Relaxed structures from a DFT study of cleavage through a sheet of Te on Si sites in the (111) plane of Si (Fd-3m); 1.95 Te per nm² or 1 per 4 primitive cells of the plane, neutral cell, cut between atomic planes 2.36 Å apart

They can include metastable forms, forms that only their symmetry keeps from distorting, and reference structures, such as a clean host or a free molecule. Many lattices were held, and may come from another functional. Learned potentials proposed many of the starting structures, and made any amorphous part.

A slab (47 Si and 1 Te atoms), relaxed in r2SCAN with the first 16 atoms held:
48
Lattice="7.6933 0 0 3.8467 6.6626 0 0 0 29" pbc="T T F"
Si 3.845 0 12.532
Si 7.692 0 12.532
Si 5.769 3.331 12.532
Si 9.615 3.331 12.532
Si 1.922 1.11 13.317
Si 5.769 1.11 13.317
Si 3.845 4.442 13.317
Si 7.692 4.442 13.317
Si 1.922 1.11 15.672
Si 5.769 1.11 15.672
Si 3.845 4.442 15.672
Si 7.692 4.442 15.672
Si 3.845 2.221 16.458
Si 7.692 2.221 16.458
Si 5.769 5.552 16.458
Si 9.615 5.552 16.458
Si 7.692 1.144 5.848
Si 3.845 1.143 5.851
Si 1.921 0.018 6.34
Si 5.769 0.018 6.34
Si 5.769 4.504 7.118
Si 9.615 4.504 7.118
Si 3.845 3.115 7.167
Si 7.692 3.114 7.168
Si 5.769 5.484 9.336
Si 9.615 5.484 9.336
Si 3.845 2.285 9.401
Si 7.692 2.286 9.403
Si 3.845 6.656 10.077
Si 7.692 6.655 10.077
Si 1.923 3.32 10.25
Si 5.768 3.32 10.25
Si 5.783 5.552 18.744
Si 9.601 5.552 18.744
Si 3.845 2.224 18.915
Si 7.692 2.201 18.898
Si 5.784 3.387 19.622
Si 9.6 3.387 19.622
Si 3.845 6.569 19.582
Si 7.692 6.595 19.648
Si 3.845 5.562 21.748
Si 5.784 4.162 21.86
Si 9.6 4.162 21.86
Si 7.692 5.626 21.897
Si 3.845 1.184 22.702
Si 2.066 2.423 23.512
Si 5.624 2.423 23.512
Te 7.692 0.787 23.558

A slab (47 Si and 1 Te atoms), relaxed in r2SCAN with the first 16 atoms held:
48
Lattice="7.6933 0 0 3.8467 6.6626 0 0 0 29" pbc="T T F"
Si 3.844 0 12.532
Si 7.69 0 12.532
Si 5.767 3.331 12.532
Si 9.614 3.331 12.532
Si 1.921 1.11 13.317
Si 5.767 1.11 13.317
Si 3.844 4.442 13.317
Si 7.69 4.442 13.317
Si 1.921 1.11 15.672
Si 5.767 1.11 15.672
Si 3.844 4.442 15.672
Si 7.69 4.442 15.672
Si 3.844 2.221 16.458
Si 7.69 2.221 16.458
Si 5.767 5.552 16.458
Si 9.614 5.552 16.458
Si 3.844 1.143 5.853
Si 7.69 1.143 5.852
Si 1.92 0.016 6.336
Si 5.767 0.016 6.336
Si 5.768 4.502 7.118
Si 9.613 4.502 7.118
Si 3.844 3.114 7.168
Si 7.69 3.113 7.17
Si 5.768 5.482 9.335
Si 9.613 5.482 9.335
Si 3.844 2.285 9.402
Si 7.69 2.283 9.405
Si 3.844 6.651 10.077
Si 7.69 6.654 10.077
Si 1.921 3.319 10.25
Si 5.767 3.319 10.25
Si 3.844 2.086 18.849
Si 7.69 2.269 18.815
Si 5.728 5.557 18.797
Si 9.653 5.557 18.797
Si 1.986 3.336 19.537
Si 5.702 3.336 19.537
Si 7.69 0.055 19.606
Si 7.69 6.464 19.737
Si 7.69 0.44 21.923
Si 5.869 3.527 21.855
Si 9.512 3.527 21.855
Si 7.69 5.026 21.946
Si 3.844 0.63 22.255
Si 1.804 1.481 23.037
Si 5.883 1.481 23.037
Te 3.844 4.723 23.008

A periodic cell of the crystal with a sheet of the guest (47 Si and 1 Te atoms), relaxed in r2SCAN with its height free:
48
Lattice="7.6933 0 0 3.8467 6.6626 0 0 0 18.9573" pbc="T T T"
Si 5.775 1.102 1.206
Si 3.849 4.439 1.209
Si 7.701 4.439 1.209
Si 1.928 1.105 1.367
Si 3.873 2.228 2.012
Si 7.677 2.228 2.012
Si 5.775 5.523 2.013
Si 9.622 5.548 1.994
Si 3.853 2.218 4.368
Si 7.697 2.218 4.368
Si 5.775 5.55 4.369
Si 9.622 5.548 4.353
Si 1.928 3.33 5.145
Si 5.775 3.329 5.148
Si 3.848 6.658 5.147
Si 7.701 6.658 5.147
Si 1.928 3.329 7.505
Si 5.775 3.33 7.496
Si 3.851 6.66 7.506
Si 7.699 6.66 7.506
Si 1.928 1.108 8.295
Si 5.775 1.115 8.285
Si 3.855 4.437 8.286
Si 7.695 4.437 8.286
Si 5.775 1.121 10.638
Si 3.86 4.436 10.639
Si 7.69 4.436 10.639
Si 1.928 1.109 10.657
Si 3.852 2.22 11.444
Si 7.698 2.22 11.444
Si 5.775 5.55 11.443
Si 9.622 5.553 11.373
Si 9.622 5.553 13.712
Si 3.852 2.22 13.809
Si 7.698 2.22 13.809
Si 5.775 5.55 13.808
Si 9.622 3.362 14.545
Si 7.722 6.647 14.549
Si 11.521 6.647 14.549
Si 5.775 3.33 14.594
Si 9.622 3.705 16.856
Si 7.982 6.49 16.868
Si 11.261 6.49 16.868
Si 5.775 3.322 16.952
Te 1.928 1.126 17.711
Si 5.775 1.144 17.813
Si 3.896 4.416 17.819
Si 7.654 4.416 17.819
